Relaxed surfaces of Mg2IrSn (P63/mmc)

Miller indices refer to the conventional cell with roughly a = 4.6 Å, c = 8.6 Å. A slab's termination, or an adsorbate's site, needn't be the most stable one. Unless it was free, the lattice is the bulk crystal's, which may come from another functional.

A (0001) slab (4 Ir, 8 Mg and 4 Sn atoms), relaxed in r2SCAN:
16
Lattice="4.5327 0 0 -2.2664 3.9255 0 0 0 30.2476" pbc="T T F"
Mg 2.266 1.308 7.349
Sn 0 0 8.617
Ir 0 2.617 8.696
Mg 2.266 1.308 10.205
Mg 0 2.617 11.476
Sn 0 0 12.976
Ir 2.266 1.308 12.963
Mg 0 2.617 14.466
Mg 2.266 1.308 15.781
Sn 0 0 17.271
Ir 0 2.617 17.285
Mg 2.266 1.308 18.772
Mg 0 2.617 20.043
Sn 0 0 21.631
Ir 2.266 1.308 21.551
Mg 0 2.617 22.899

A (10-10) slab (6 Ir, 12 Mg and 6 Sn atoms), relaxed in r2SCAN:
24
Lattice="4.5327 0 0 0 8.6184 0 0 0 26.0964" pbc="T T F"
Sn 0 2.155 7.206
Mg 2.266 4.911 8.432
Mg 2.266 8.016 8.432
Ir 2.266 2.155 8.542
Ir 0 6.464 9.748
Mg 0 0.656 9.795
Mg 0 3.653 9.795
Sn 2.266 6.464 11.041
Sn 2.266 2.155 11.13
Ir 0 2.155 12.438
Mg 0 4.969 12.387
Mg 0 7.958 12.387
Mg 2.266 0.66 13.709
Mg 2.266 3.649 13.709
Ir 2.266 6.464 13.658
Sn 0 6.464 14.967
Sn 0 2.155 15.056
Ir 2.266 2.155 16.349
Mg 2.266 4.965 16.301
Mg 2.266 7.963 16.301
Ir 0 6.464 17.555
Mg 0 0.602 17.665
Mg 0 3.707 17.665
Sn 2.266 6.464 18.89

A (10-12) slab (8 Ir, 16 Mg and 8 Sn atoms), relaxed in r2SCAN:
32
Lattice="4.5327 0 0 0 11.6583 0 0 0 24.9604" pbc="T T F"
Mg 2.266 4.976 7.357
Ir 0 3.207 7.471
Sn 2.266 2.065 7.818
Sn 0 7.98 8.053
Mg 0 0.275 8.176
Mg 2.266 9.803 8.3
Mg 0 5.224 9.127
Ir 2.266 7.139 9.13
Ir 2.266 0.348 9.892
Mg 0 2.485 10.001
Sn 0 11.233 11.047
Sn 2.266 5.358 11.055
Mg 0 7.384 11.067
Mg 2.266 9.218 11.063
Mg 2.266 2.433 11.857
Ir 0 4.397 12.005
Ir 0 9.43 12.955
Mg 2.266 11.394 13.103
Sn 0 2.594 13.913
Mg 2.266 4.609 13.897
Mg 0 6.443 13.893
Sn 2.266 8.469 13.906
Mg 0 11.342 14.96
Ir 2.266 1.821 15.068
Ir 2.266 6.687 15.83
Mg 0 8.603 15.833
Mg 2.266 4.024 16.661
Mg 0 1.893 16.785
Sn 0 5.847 16.907
Sn 2.266 0.104 17.142
Ir 0 10.62 17.49
Mg 2.266 8.851 17.603

A (10-11) slab (6 Ir, 12 Mg and 6 Sn atoms), relaxed in r2SCAN:
24
Lattice="4.5327 0 0 2.2664 9.4703 0 0 0 24.389" pbc="T T F"
Mg 4.533 2.353 7.494
Sn 2.266 0.327 7.646
Mg 2.266 6.577 7.862
Ir 4.533 4.866 8.544
Ir 2.266 9.28 8.881
Sn 2.266 4.033 9.394
Mg 4.533 7.43 9.418
Mg 4.533 2.304 10.312
Mg 2.266 0.567 10.72
Sn 2.266 8.114 11.222
Mg 4.533 5.119 11.269
Ir 2.266 3.141 11.898
Ir 4.533 7.664 12.491
Mg 2.266 5.686 13.12
Sn 4.533 2.691 13.167
Mg 2.266 0.768 13.669
Mg 2.266 8.501 14.077
Mg 2.266 3.375 14.971
Sn 4.533 6.772 14.995
Ir 4.533 1.525 15.508
Ir 2.266 5.939 15.845
Mg 4.533 4.228 16.527
Sn 2.266 1.008 16.743
Mg 2.266 8.452 16.895
